Relaxed point defects in Ga4SeS3 (P63/mmc)

Each is one defect in a periodic cell, named by the atoms that it adds and removes. Nearby atoms may have rearranged, and its site needn't be the most stable one. Unless it was free, the lattice is the bulk crystal's, which may come from another functional.

One Ga vacancy (Ga47S36Se12, charge -1), relaxed in r2SCAN+rVV10:
95
Lattice="10.8659 6.2734 0 0 12.5468 0 0 0 15.7502" pbc="T T T"
Se 3.66 10.352 1.479
Se 7.214 16.625 1.474
S 5.363 7.254 1.618
S 8.99 7.288 1.592
S 0 10.379 1.592
S 5.499 13.533 1.619
S 1.861 13.565 1.62
S 3.557 4.181 1.66
S 1.741 7.181 1.722
S 7.311 10.455 1.66
S 9.123 13.455 1.724
Se 0.004 3.559 2.549
Ga 9.064 5.273 2.552
Ga 7.244 8.288 2.586
Ga 1.801 11.539 2.558
Ga 3.621 14.563 2.594
Ga 5.394 5.188 2.676
Ga 3.584 8.258 2.709
Ga 5.479 11.464 2.677
Ga 7.279 14.535 2.709
Ga -0.001 8.35 2.75
Ga 1.864 5.166 2.921
Ga 9.006 11.441 2.919
Ga 0.005 2.445 4.839
Ga 3.696 2.178 5.021
Ga 9.111 5.28 4.971
Ga 7.177 8.455 5.014
Ga 1.761 11.55 4.977
Ga 5.411 5.289 5.118
Ga 5.461 11.561 5.12
Ga -0.001 8.431 5.199
Ga 3.611 8.403 5.152
Ga 7.258 14.676 5.153
Ga 1.916 5.364 5.321
Ga 8.954 11.634 5.32
S 1.713 1.211 5.836
S 9.159 7.487 5.831
S 5.442 7.373 6.181
S 0.001 10.566 6.162
S 5.432 13.643 6.187
S 3.695 4.194 6.264
Se 7.293 4.297 6.301
S 1.828 7.449 6.32
S 7.176 10.464 6.266
Se 3.579 10.568 6.306
S 9.039 13.718 6.321
Se 0.004 4.289 6.423
Se 7.261 8.347 9.384
Se 0.004 8.366 9.4
Se 3.61 14.62 9.385
S 1.817 5.221 9.544
S 5.433 5.222 9.549
S 3.629 8.361 9.545
S 5.436 11.493 9.545
S 9.052 11.495 9.545
S 7.243 14.634 9.546
S 0.003 2.075 9.551
S 1.809 11.502 9.555
S 9.061 17.776 9.555
Ga 0.002 4.172 10.594
Ga 3.625 4.19 10.6
Ga 1.839 7.3 10.6
Ga 5.421 7.303 10.6
Ga 9.082 7.302 10.628
Ga 0.002 10.479 10.616
Ga 3.622 10.453 10.603
Ga 7.244 10.464 10.599
Ga 1.789 13.575 10.627
Ga 5.451 13.574 10.599
Ga 9.034 13.575 10.6
Ga 7.247 16.726 10.603
Ga 0.004 4.165 13.034
Ga 3.621 4.187 13.037
Ga 1.832 7.286 13.036
Ga 5.418 7.298 13.036
Ga 3.622 10.446 13.043
Ga 0.002 10.469 13.049
Ga 7.247 10.462 13.036
Ga 5.454 13.572 13.036
Ga 9.04 13.56 13.035
Ga 7.249 16.719 13.043
Ga 9.084 7.302 13.067
Ga 1.789 13.577 13.066
S 0.004 2.094 14.121
S 1.809 5.21 14.097
S 5.43 5.216 14.086
S 3.62 8.347 14.085
S 1.812 11.489 14.101
S 5.439 11.491 14.087
S 9.062 11.483 14.094
S 7.251 14.62 14.086
S 9.058 17.761 14.103
Se 0.002 8.344 14.247
Se 7.238 8.358 14.258
Se 3.632 14.63 14.26

One Ga vacancy (Ga47S36Se12, charge -3), loosely relaxed in r2SCAN+rVV10:
95
Lattice="10.8659 6.2734 0 0 12.5468 0 0 0 15.7502" pbc="T T T"
Se 3.63 10.448 1.545
Se 7.242 16.715 1.542
S 8.99 7.332 1.592
S 1.87 13.614 1.603
Se 0.008 4.044 1.655
S 3.618 4.186 1.681
S 1.794 7.347 1.658
S 5.393 7.313 1.676
S 0 10.505 1.7
S 7.254 10.457 1.68
S 5.474 13.587 1.675
S 9.073 13.613 1.656
Ga 1.765 5.221 2.698
Ga 5.397 5.235 2.718
Ga 9.068 5.381 2.699
Ga 3.602 8.332 2.728
Ga 7.3 8.317 2.692
Ga 5.476 11.51 2.719
Ga 9.109 11.488 2.697
Ga 1.796 11.658 2.7
Ga 3.571 14.593 2.694
Ga 7.266 14.603 2.728
Ga 10.864 14.679 2.716
Ga 0 1.948 4.395
Ga 1.795 5.236 5.136
Ga 9.058 5.342 5.148
Ga 7.28 8.324 5.147
Ga 9.08 11.505 5.135
Ga 1.807 11.62 5.148
Ga 3.59 14.601 5.149
Ga 5.396 5.235 5.154
Ga 3.605 8.33 5.157
Ga 0.004 8.398 5.159
Ga 5.477 11.507 5.153
Ga 7.264 14.602 5.158
Se 0.006 4.088 6.241
S 3.615 4.18 6.195
S 1.797 7.332 6.23
S 5.409 7.313 6.209
S 0.001 10.503 6.177
S 7.258 10.451 6.195
S 5.458 13.586 6.208
S 9.075 13.604 6.224
S 9.009 7.333 6.256
Se 3.627 10.453 6.345
S 1.854 13.613 6.254
Se 7.242 16.722 6.349
Se 3.621 2.09 9.379
Se 0.001 8.362 9.391
Se 7.247 8.364 9.38
S 1.813 5.224 9.548
S 0.001 2.086 9.557
S 5.43 5.227 9.557
S 3.625 8.359 9.556
S 1.809 11.503 9.555
S 5.436 11.5 9.558
S 9.056 11.496 9.55
S 7.245 14.634 9.558
S 9.06 17.774 9.556
Ga 1.796 1.038 10.612
Ga 0.002 4.178 10.608
Ga 3.62 4.197 10.608
Ga 7.246 4.183 10.604
Ga 1.831 7.3 10.606
Ga 5.424 7.31 10.608
Ga 9.073 7.31 10.611
Ga 0.002 10.475 10.61
Ga 3.619 10.455 10.604
Ga 7.247 10.47 10.609
Ga 5.444 13.585 10.607
Ga 9.038 13.573 10.607
Ga 3.625 4.196 13.046
Ga 1.832 7.296 13.044
Ga 5.424 7.313 13.044
Ga 0.001 10.473 13.044
Ga 3.624 10.454 13.046
Ga 7.246 10.469 13.047
Ga 5.447 13.584 13.044
Ga 9.041 13.571 13.044
Ga 7.251 16.725 13.046
Ga 0.002 4.179 13.057
Ga 9.075 7.308 13.055
Ga 1.796 13.582 13.055
S 0.003 2.088 14.104
S 1.818 5.224 14.106
S 5.437 5.229 14.09
S 3.622 8.36 14.093
S 1.811 11.495 14.097
S 5.436 11.502 14.095
S 9.052 11.498 14.106
S 7.248 14.63 14.093
S 9.059 17.769 14.1
Se 0.003 8.36 14.259
Se 7.244 8.364 14.275
Se 3.627 14.637 14.274

One Ga vacancy (Ga47S36Se12, charge -2, atomic moments summing to 0.7 μB), loosely relaxed in r2SCAN+rVV10:
95
Lattice="10.8659 6.2734 0 0 12.5468 0 0 0 15.7502" pbc="T T T"
Se 3.638 10.433 1.515
Se 7.23 16.702 1.513
S 3.606 4.182 1.662
S 1.795 7.318 1.663
S 5.395 7.296 1.656
S 0.002 10.464 1.653
S 7.262 10.453 1.663
S 5.469 13.57 1.659
S 9.076 13.588 1.669
S 1.79 1.077 1.769
S 9.065 7.343 1.751
Se 0.006 3.956 1.898
Ga 1.814 5.235 2.743
Ga 5.392 5.223 2.708
Ga 9.066 5.302 2.676
Ga 3.61 8.325 2.718
Ga 7.267 8.318 2.679
Ga 0.003 8.391 2.717
Ga 5.478 11.495 2.711
Ga 9.057 11.503 2.743
Ga 1.799 11.576 2.68
Ga 3.599 14.597 2.682
Ga 7.256 14.597 2.719
Ga 0.007 2.146 4.452
Ga 9.071 5.261 5.102
Ga 7.229 8.367 5.109
Ga 1.796 11.535 5.105
Ga 3.646 14.639 5.111
Ga 5.4 5.244 5.151
Ga 1.855 5.279 5.164
Ga 3.615 8.351 5.161
Ga 5.475 11.518 5.154
Ga 9.016 11.548 5.165
Ga 7.255 14.625 5.162
Ga 10.864 14.67 5.167
S 1.766 1.105 6.019
S 9.105 7.375 6.017
Se 0.004 4.126 6.201
S 3.634 4.18 6.226
S 5.422 7.322 6.216
S 1.807 7.356 6.246
S 0 10.492 6.205
S 7.238 10.452 6.231
S 5.452 13.595 6.221
S 9.059 13.625 6.249
Se 7.248 4.204 6.362
Se 3.625 10.479 6.358
Se 0.002 8.363 9.397
Se 7.254 8.357 9.384
Se 3.616 14.63 9.387
S 1.811 5.219 9.548
S 9.05 11.498 9.54
S 7.248 14.626 9.55
S 0.002 2.09 9.554
S 5.435 5.229 9.563
S 9.055 5.229 9.556
S 3.621 8.361 9.555
S 1.811 11.498 9.559
S 5.443 11.501 9.553
Ga 1.788 1.032 10.618
Ga 3.622 4.197 10.607
Ga 1.832 7.297 10.607
Ga 5.42 7.315 10.608
Ga 9.081 7.308 10.618
Ga 3.63 10.456 10.604
Ga 7.249 10.469 10.606
Ga 10.86 10.456 10.604
Ga 5.45 13.582 10.606
Ga 9.038 13.571 10.606
Ga 7.247 16.719 10.604
Ga 10.864 16.751 10.611
Ga 0.008 4.165 13.05
Ga 3.615 4.191 13.046
Ga 7.252 4.187 13.044
Ga 1.838 7.295 13.043
Ga 5.426 7.304 13.043
Ga 0.005 10.479 13.046
Ga 3.612 10.454 13.044
Ga 7.253 10.466 13.045
Ga 5.444 13.581 13.042
Ga 9.035 13.57 13.042
Ga 1.79 1.038 13.057
Ga 9.084 7.308 13.058
S 0.003 2.085 14.122
S 1.811 5.221 14.107
S 5.428 5.22 14.087
S 3.629 8.357 14.088
S 1.808 11.504 14.105
S 5.434 11.494 14.082
S 9.064 11.492 14.099
S 7.242 14.636 14.084
S 9.063 17.772 14.104
Se 0.003 8.358 14.247
Se 7.247 8.358 14.27
Se 3.623 14.633 14.274

One Se vacancy (Ga48S36Se11, charge -2), loosely relaxed in r2SCAN+rVV10:
95
Lattice="10.8659 6.2734 0 0 12.5468 0 0 0 15.7502" pbc="T T T"
Se 7.249 4.262 1.536
Se 3.693 10.399 1.543
S 1.889 13.532 1.615
S 9.044 13.685 1.617
S 3.489 4.189 1.667
S 1.73 7.177 1.674
S 5.473 7.341 1.66
S 9.209 7.478 1.7
S 0.035 10.494 1.655
S 7.445 10.505 1.698
S 5.493 13.589 1.66
Ga 3.642 2.113 2.655
Ga 0.292 2.349 2.686
Ga 1.052 4.78 2.658
Ga 5.301 5.233 2.651
Ga 9.143 5.364 2.693
Ga 3.555 8.226 2.66
Ga 0.018 8.363 2.667
Ga 7.327 8.416 2.719
Ga 1.844 11.517 2.704
Ga 5.598 11.496 2.703
Ga 9.403 11.615 2.707
Ga 7.282 14.65 2.713
Ga 1.651 5.144 5.027
Ga 3.596 2.081 5.103
Ga 5.338 5.228 5.086
Ga 9.059 5.273 5.129
Ga 3.566 8.285 5.094
Ga 10.84 8.312 5.13
Ga 1.773 11.533 5.135
Ga 5.477 11.488 5.14
Ga 7.254 14.595 5.147
Ga 10.834 14.629 5.116
Ga 7.233 8.363 5.17
Ga 8.957 11.543 5.151
S 3.542 4.182 6.134
S 1.763 7.255 6.141
S 5.388 7.298 6.172
S 1.83 13.577 6.237
S 5.423 13.58 6.183
S 10.846 16.738 6.181
Se 7.197 4.196 6.305
S 9.011 7.295 6.261
Se 3.601 10.42 6.301
S 7.188 10.424 6.287
S 9.047 13.644 6.274
Se 10.769 10.414 6.437
Se 3.625 2.096 9.392
Se 0.008 8.364 9.394
Se 7.247 8.363 9.397
S 0.004 2.082 9.558
S 1.819 5.23 9.551
S 5.431 5.23 9.561
S 3.624 8.362 9.559
S 1.812 11.501 9.561
S 5.434 11.503 9.559
S 9.046 11.508 9.559
S 7.245 14.637 9.558
S 9.057 17.772 9.56
Ga 0.001 4.184 10.59
Ga 3.622 4.205 10.617
Ga 7.243 4.182 10.611
Ga 1.833 7.305 10.616
Ga 5.418 7.31 10.615
Ga 9.076 7.306 10.615
Ga 0.002 10.474 10.613
Ga 3.624 10.455 10.611
Ga 7.243 10.477 10.615
Ga 1.799 13.583 10.614
Ga 5.451 13.584 10.612
Ga 9.041 13.586 10.613
Ga 0.005 4.182 13.03
Ga 5.421 7.312 13.05
Ga 0.004 10.477 13.048
Ga 5.456 13.582 13.047
Ga 9.046 13.584 13.049
Ga 1.8 1.039 13.051
Ga 3.621 4.203 13.055
Ga 7.247 4.184 13.052
Ga 1.831 7.301 13.055
Ga 9.081 7.313 13.053
Ga 3.628 10.453 13.052
Ga 7.252 10.475 13.052
S 0.007 2.101 14.104
S 1.804 5.22 14.107
S 5.433 5.232 14.1
S 9.061 5.232 14.101
S 3.624 8.36 14.102
S 1.815 11.502 14.098
S 5.441 11.502 14.102
S 9.067 11.5 14.1
S 7.249 14.637 14.098
Se 0.007 8.368 14.266
Se 7.25 8.366 14.27
Se 3.63 14.638 14.267

One Se vacancy (Ga48S36Se11, charge +1, atomic moments summing to 0.6 μB), relaxed in r2SCAN+rVV10:
95
Lattice="10.8659 6.2734 0 0 12.5468 0 0 0 15.7502" pbc="T T T"
Se 7.243 4.192 1.503
Se 3.614 10.444 1.505
S 5.427 7.314 1.632
S 5.431 13.59 1.63
S 10.863 16.732 1.631
S 1.737 1.153 1.7
S 3.487 4.188 1.702
S 1.743 7.188 1.708
S 9.13 7.436 1.706
S 7.377 10.459 1.713
S 9.113 13.472 1.713
Ga 5.358 5.236 2.694
Ga 9.101 5.286 2.692
Ga 3.592 8.29 2.693
Ga -0.001 8.368 2.71
Ga 7.238 8.358 2.709
Ga 5.5 11.511 2.687
Ga 1.762 11.556 2.693
Ga 3.621 14.636 2.711
Ga 7.265 14.572 2.687
Ga 0.004 2.346 2.782
Ga 1.586 5.09 2.783
Ga 9.296 11.36 2.772
Ga 5.397 5.237 5.133
Ga 9.089 5.247 5.131
Ga 3.619 8.322 5.132
Ga 7.223 8.343 5.15
Ga 0.005 8.385 5.15
Ga 1.781 11.52 5.132
Ga 5.458 11.512 5.126
Ga 7.242 14.604 5.127
Ga 0.006 2.128 5.249
Ga 1.778 5.201 5.249
Ga 9.101 11.473 5.247
Ga 3.638 14.626 5.151
S 3.624 4.172 6.209
S 1.807 7.318 6.202
S 5.417 7.305 6.21
S 9.051 7.319 6.2
S 7.245 10.446 6.184
S 0.001 10.468 6.21
S 1.82 13.59 6.208
S 5.449 13.578 6.2
S 9.059 13.593 6.186
Se 3.62 10.449 6.326
Se 7.247 16.729 6.325
Se 0.004 4.176 6.552
Se 3.615 2.092 9.375
Se 7.24 8.367 9.374
Se 10.86 14.639 9.373
S 1.809 5.23 9.537
S 5.425 5.228 9.532
S 9.051 5.233 9.529
S 3.613 8.363 9.529
S 10.861 8.364 9.537
S 1.807 11.505 9.532
S 5.43 11.502 9.526
S 9.046 11.504 9.539
S 7.242 14.637 9.526
Ga 1.788 1.033 10.59
Ga 3.619 4.205 10.59
Ga 7.24 4.182 10.583
Ga 1.825 7.31 10.589
Ga 5.405 7.308 10.583
Ga 9.069 7.308 10.588
Ga 3.62 10.456 10.583
Ga 7.234 10.48 10.589
Ga 10.862 10.458 10.585
Ga 5.452 13.581 10.582
Ga 9.029 13.585 10.589
Ga 10.861 16.756 10.583
Ga 1.787 1.038 13.03
Ga 3.616 4.204 13.029
Ga 7.243 4.182 13.026
Ga 1.824 7.307 13.03
Ga 5.408 7.306 13.023
Ga 9.07 7.311 13.03
Ga 3.621 10.456 13.026
Ga 7.24 10.479 13.028
Ga 10.863 10.456 13.024
Ga 5.452 13.58 13.022
Ga 9.031 13.581 13.028
Ga 10.863 16.756 13.023
S 1.803 5.227 14.084
S 5.428 5.228 14.077
S 9.054 5.231 14.08
S 3.618 8.362 14.079
S 10.861 8.37 14.084
S 1.807 11.503 14.077
S 5.432 11.503 14.082
S 9.053 11.5 14.08
S 7.24 14.637 14.082
Se 7.236 8.365 14.24
Se 3.622 14.636 14.238
Se 10.86 14.642 14.239

One interstitial Ga atom (Ga49S36Se12, charge +3), relaxed in r2SCAN+rVV10:
97
Lattice="10.8659 6.2734 0 0 12.5468 0 0 0 15.7502" pbc="T T T"
Se -0.001 4.152 1.479
Se 3.593 10.469 1.477
Se 7.266 16.739 1.481
S 3.63 4.186 1.611
S 1.813 7.302 1.608
S 5.418 7.321 1.615
S 7.23 10.464 1.614
S 5.444 13.594 1.61
S 9.052 13.58 1.609
S 9.14 7.267 1.699
S 0.001 10.547 1.698
S 1.729 13.542 1.696
Ga 1.837 5.227 2.69
Ga 5.416 5.246 2.69
Ga 0.001 8.279 2.679
Ga 3.604 8.341 2.688
Ga 7.172 8.404 2.67
Ga 5.44 11.523 2.69
Ga 9.029 11.503 2.688
Ga 7.255 14.609 2.691
Ga 3.693 14.676 2.681
Ga 0.004 2.133 2.819
Ga 1.847 11.479 2.821
Ga 9.018 17.745 2.819
Ga 1.826 5.236 5.126
Ga 5.415 5.231 5.126
Ga 3.619 8.347 5.124
Ga 7.255 8.356 5.147
Ga 5.444 11.508 5.125
Ga 9.042 11.512 5.124
Ga 7.243 14.614 5.127
Ga 0.002 2.084 5.242
Ga 0.001 8.37 5.15
Ga 1.805 11.503 5.245
Ga 3.614 14.631 5.152
Ga 9.06 17.773 5.242
S 3.618 4.18 6.173
S 1.814 7.319 6.173
S 5.435 7.317 6.16
S 9.045 7.323 6.228
S -0.001 10.44 6.234
S 7.246 10.452 6.16
S 1.822 13.597 6.236
S 5.431 13.586 6.173
S 9.055 13.593 6.173
Se -0.001 4.214 6.379
Se 3.65 10.436 6.384
Se 7.215 16.71 6.379
Se 0.001 8.329 9.366
Se 7.214 8.379 9.36
Se 3.651 14.652 9.365
S 0.001 2.104 9.511
S 1.82 11.493 9.515
S 9.042 17.766 9.51
S 1.81 5.221 9.572
S 5.432 5.23 9.571
S 3.619 8.364 9.584
S 5.431 11.499 9.583
S 9.05 11.496 9.571
S 7.247 14.637 9.572
Ga 1.805 1.042 10.503
Ga 9.061 7.315 10.499
Ga 10.863 16.733 10.503
Ga 3.622 4.199 10.617
Ga 7.249 4.186 10.594
Ga 1.824 7.303 10.62
Ga 5.421 7.308 10.62
Ga 10.863 10.446 10.596
Ga 3.61 10.461 10.596
Ga 7.245 10.467 10.62
Ga 5.451 13.585 10.619
Ga 9.038 13.579 10.618
Ga 1.847 1.067 12.927
Ga 9.017 7.337 12.923
Ga 10.863 16.681 12.926
Ga 7.169 4.138 13.065
Ga 3.609 4.204 13.054
Ga 1.837 7.311 13.056
Ga 5.423 7.292 13.055
Ga 3.691 10.413 13.073
Ga 7.259 10.473 13.055
Ga 10.864 10.537 13.067
Ga 5.45 13.568 13.056
Ga 9.027 13.587 13.054
S 10.864 8.267 14.047
S 1.725 11.547 14.048
S 9.135 17.819 14.049
S 1.813 5.235 14.136
S 5.419 5.221 14.136
S 3.634 8.352 14.13
S 5.446 11.492 14.13
S 9.05 11.513 14.136
S 7.235 14.628 14.134
Se 7.27 8.346 14.268
Se 0 8.388 14.264
Se 3.598 14.621 14.265
Ga 10.858 6.275 15.748

One interstitial Ga atom (Ga49S36Se12, charge -1), loosely relaxed in r2SCAN+rVV10:
97
Lattice="10.8659 6.2734 0 0 12.5468 0 0 0 15.7502" pbc="T T T"
Se 3.601 10.43 1.504
Se 10.863 10.457 1.507
S 7.271 10.627 1.485
S 1.657 13.454 1.484
Se 7.156 4.22 1.578
S 9.041 7.359 1.644
S 5.375 13.556 1.64
S 9.09 13.605 1.576
S 10.857 16.667 1.576
S 3.562 4.057 1.657
S 1.849 7.279 1.674
S 5.496 7.407 1.658
Ga 7.267 8.612 2.618
Ga 3.404 14.464 2.609
Ga 0.002 2.047 2.672
Ga 1.867 5.193 2.719
Ga 0.008 8.342 2.688
Ga 3.664 8.306 2.718
Ga 1.727 11.462 2.675
Ga 5.454 11.492 2.668
Ga 9.03 11.566 2.675
Ga 7.251 14.561 2.692
Ga 9.114 17.782 2.695
Ga 5.196 3.788 3.396
Ga 6.538 6.114 3.389
Ga 0.014 2.052 5.11
Ga 1.8 5.229 5.15
Ga 9.01 5.256 5.114
Ga 3.597 8.342 5.15
Ga 7.227 8.353 5.069
Ga 1.713 11.519 5.118
Ga 5.457 11.474 5.107
Ga 8.971 11.539 5.118
Ga 3.593 14.618 5.067
Ga 7.179 14.627 5.111
Ga 10.823 14.638 5.136
Ga 5.3 5.286 5.424
S 9.042 7.342 6.146
S 5.385 13.56 6.141
S 1.786 7.313 6.192
S 7.227 10.476 6.212
S 1.765 13.561 6.214
S 9.03 13.593 6.202
S 10.833 16.714 6.202
S 3.476 4.102 6.313
S 5.408 7.452 6.319
Se 3.575 10.481 6.301
Se 10.804 10.452 6.305
Se 7.256 16.698 6.419
Se 0.009 8.337 9.366
Se 7.262 8.337 9.371
Se 3.635 14.603 9.369
S 0.011 2.063 9.52
S 1.822 5.201 9.519
S 5.438 5.202 9.528
S 3.629 8.335 9.52
S 1.819 11.471 9.525
S 5.442 11.475 9.521
S 9.062 11.474 9.526
S 7.254 14.605 9.523
S 9.065 17.747 9.524
Ga 0.011 4.155 10.574
Ga 3.627 4.174 10.579
Ga 1.84 7.279 10.577
Ga 5.423 7.286 10.578
Ga 9.091 7.279 10.583
Ga 3.633 10.426 10.575
Ga 0.009 10.451 10.58
Ga 7.251 10.453 10.579
Ga 1.799 13.551 10.577
Ga 5.466 13.55 10.584
Ga 9.045 13.552 10.579
Ga 7.255 16.698 10.576
Ga 0.014 4.153 13.012
Ga 3.633 4.177 13.013
Ga 1.849 7.275 13.01
Ga 5.426 7.277 13.012
Ga 9.088 7.277 13.016
Ga 3.634 10.422 13.012
Ga 7.251 10.45 13.012
Ga 0.004 10.45 13.013
Ga 1.801 13.552 13.01
Ga 5.467 13.551 13.018
Ga 9.045 13.555 13.012
Ga 7.253 16.702 13.018
S 0.011 2.063 14.067
S 1.824 5.199 14.071
S 5.44 5.201 14.069
S 3.637 8.331 14.071
S 1.819 11.47 14.059
S 5.441 11.471 14.069
S 9.065 11.473 14.059
S 7.255 14.611 14.077
S 9.063 17.747 14.079
Se 0.016 8.333 14.219
Se 7.256 8.336 14.225
Se 3.631 14.609 14.224

One interstitial Ga atom (Ga49S36Se12, charge -3), relaxed in r2SCAN+rVV10:
97
Lattice="10.8659 6.2734 0 0 12.5468 0 0 0 15.7502" pbc="T T T"
Se 7.469 16.691 0.998
S 5.41 7.511 1.478
Se 3.623 10.471 1.511
Se 0.023 4.211 1.562
S 3.651 4.203 1.638
S 1.781 1.053 1.653
S 9.041 7.34 1.673
S 0.076 10.422 1.684
S 7.268 10.526 1.722
S 5.393 13.59 1.689
S 9.027 13.634 1.68
S 1.807 7.296 1.799
Ga 5.729 5.345 2.341
Ga 9.013 17.711 2.576
Ga 7.206 8.391 2.694
Ga 10.864 8.357 2.729
Ga 1.821 11.54 2.736
Ga 7.135 14.766 2.735
Ga 3.621 2.151 2.772
Ga 3.642 8.335 2.787
Ga 5.433 11.54 2.761
Ga 9.06 11.594 2.771
Ga 10.816 14.624 2.78
Ga 1.948 5.222 2.872
Ga 5.847 3.815 4.262
Ga 4.32 5.714 4.694
Ga 8.952 17.653 5.029
Ga 7.138 8.297 5.13
Ga 3.65 2.233 5.216
Ga 3.624 8.34 5.213
Ga 10.832 8.263 5.16
Ga 1.776 11.52 5.167
Ga 5.362 11.509 5.19
Ga 9 11.503 5.204
Ga 7.429 14.208 5.187
Ga 10.819 14.594 5.228
Ga 1.668 5.129 5.301
S 8.974 7.2 6.093
S 1.779 7.306 6.234
S 7.174 10.427 6.178
S 1.769 13.562 6.229
S 10.819 16.737 6.155
S 5.418 7.299 6.269
S 5.382 13.545 6.273
Se 7.278 16.504 6.287
Se 3.551 10.463 6.445
S 3.353 4.141 6.517
Se 10.686 10.296 6.467
S 9.239 13.433 6.491
Se 7.261 8.357 9.341
Se 0.02 8.362 9.361
Se 3.635 14.621 9.37
S 0.026 2.073 9.529
S 1.822 5.228 9.542
S 5.457 5.218 9.535
S 3.636 8.352 9.536
S 1.837 11.501 9.531
S 5.459 11.485 9.53
S 9.071 11.493 9.55
S 7.258 14.626 9.547
S 9.076 17.762 9.534
Ga 0.016 4.161 10.59
Ga 3.636 4.193 10.573
Ga 1.842 7.311 10.595
Ga 5.442 7.302 10.575
Ga 9.093 7.307 10.572
Ga 3.642 10.444 10.584
Ga 0.036 10.471 10.587
Ga 7.268 10.455 10.59
Ga 1.81 13.568 10.599
Ga 5.463 13.56 10.584
Ga 9.059 13.578 10.587
Ga 7.267 16.723 10.596
Ga 0.025 4.171 13.026
Ga 3.634 4.198 13.005
Ga 1.844 7.314 13.023
Ga 5.447 7.313 13.008
Ga 9.13 7.312 12.992
Ga 3.65 10.442 13.024
Ga 0.052 10.483 13.007
Ga 7.277 10.468 13.019
Ga 1.829 13.574 13.033
Ga 5.474 13.558 13.008
Ga 9.074 13.574 13.019
Ga 7.28 16.723 13.039
S 5.443 5.23 14.048
S 9.105 17.786 14.049
S 0.035 2.09 14.082
S 1.833 5.229 14.074
S 3.645 8.351 14.071
S 1.848 11.494 14.085
S 5.461 11.49 14.077
S 9.082 11.498 14.077
S 7.264 14.611 14.051
Se 7.287 8.355 14.226
Se 3.66 14.641 14.242
Se 0.022 8.371 14.252

One interstitial Se atom (Ga48S36Se13, charge +2), relaxed in r2SCAN+rVV10:
97
Lattice="10.8659 6.2734 0 0 12.5468 0 0 0 15.7502" pbc="T T T"
S 3.401 4.348 1.041
Se 7.406 16.64 1.371
Se 0.002 4.188 1.516
Se 3.653 10.434 1.458
S 5.586 13.52 1.497
S 9.1 7.317 1.618
S 9.107 13.567 1.612
S 1.812 7.325 1.664
S 5.448 7.305 1.747
S 7.247 10.442 1.673
S 0.033 10.479 1.681
S 1.827 13.591 1.687
Ga 3.739 2.237 1.867
Ga 5.345 5.069 1.973
Ga 0 2.097 2.723
Ga 1.872 5.23 2.686
Ga 9.107 5.272 2.715
Ga 3.584 8.353 2.725
Ga 7.334 8.355 2.722
Ga 1.864 11.476 2.721
Ga 5.444 11.494 2.71
Ga 9.035 11.528 2.719
Ga 7.309 14.575 2.71
Ga 10.86 14.639 2.715
Se 4.745 3.49 3.938
Ga 0.002 2.098 5.148
Ga 3.583 8.354 5.144
Ga 7.335 8.352 5.146
Ga 1.864 11.472 5.147
Ga 1.871 5.231 5.187
Ga 9.112 5.271 5.152
Ga 5.443 11.491 5.16
Ga 9.036 11.527 5.151
Ga 7.307 14.577 5.154
Ga 10.863 14.638 5.154
Ga 5.345 5.07 5.9
Ga 3.74 2.235 6.014
S 5.445 7.306 6.121
S 1.813 7.327 6.208
S 7.247 10.439 6.194
S 0.034 10.477 6.191
S 1.827 13.588 6.181
S 9.102 7.316 6.25
S 9.106 13.569 6.253
Se 0 4.188 6.358
Se 3.651 10.434 6.413
S 5.589 13.517 6.371
Se 7.409 16.642 6.494
S 3.398 4.35 6.831
Se 7.234 8.359 9.377
Se 3.615 14.617 9.42
Se 10.854 14.64 9.371
S 5.429 5.23 9.547
S 9.049 5.23 9.541
S 3.614 8.361 9.521
S 10.854 8.357 9.517
S 1.802 11.493 9.531
S 5.426 11.491 9.532
S 9.034 11.495 9.519
S 7.243 14.631 9.547
S 1.775 5.236 9.599
Ga 1.749 1.013 10.593
Ga 3.609 4.215 10.597
Ga 1.818 7.339 10.599
Ga 5.4 7.32 10.593
Ga 9.067 7.308 10.592
Ga 3.615 10.448 10.59
Ga 10.818 10.437 10.597
Ga 7.237 10.474 10.592
Ga 5.471 13.555 10.597
Ga 9.039 13.564 10.591
Ga 7.247 16.725 10.595
Ga 10.857 16.746 10.592
Ga 1.749 1.01 13.028
Ga 3.606 4.217 13.025
Ga 1.816 7.34 13.023
Ga 5.398 7.322 13.029
Ga 9.066 7.307 13.03
Ga 3.613 10.448 13.032
Ga 10.818 10.436 13.024
Ga 7.239 10.474 13.03
Ga 5.473 13.554 13.026
Ga 9.042 13.566 13.03
Ga 7.251 16.724 13.027
Ga 10.857 16.743 13.028
S 1.771 5.239 14.023
S 5.43 5.229 14.071
S 9.053 5.229 14.083
S 3.612 8.361 14.102
S 10.853 8.356 14.103
S 1.799 11.491 14.091
S 5.426 11.489 14.088
S 9.035 11.497 14.102
S 7.245 14.631 14.075
Se 7.233 8.36 14.245
Se 3.614 14.617 14.198
Se 10.854 14.64 14.255
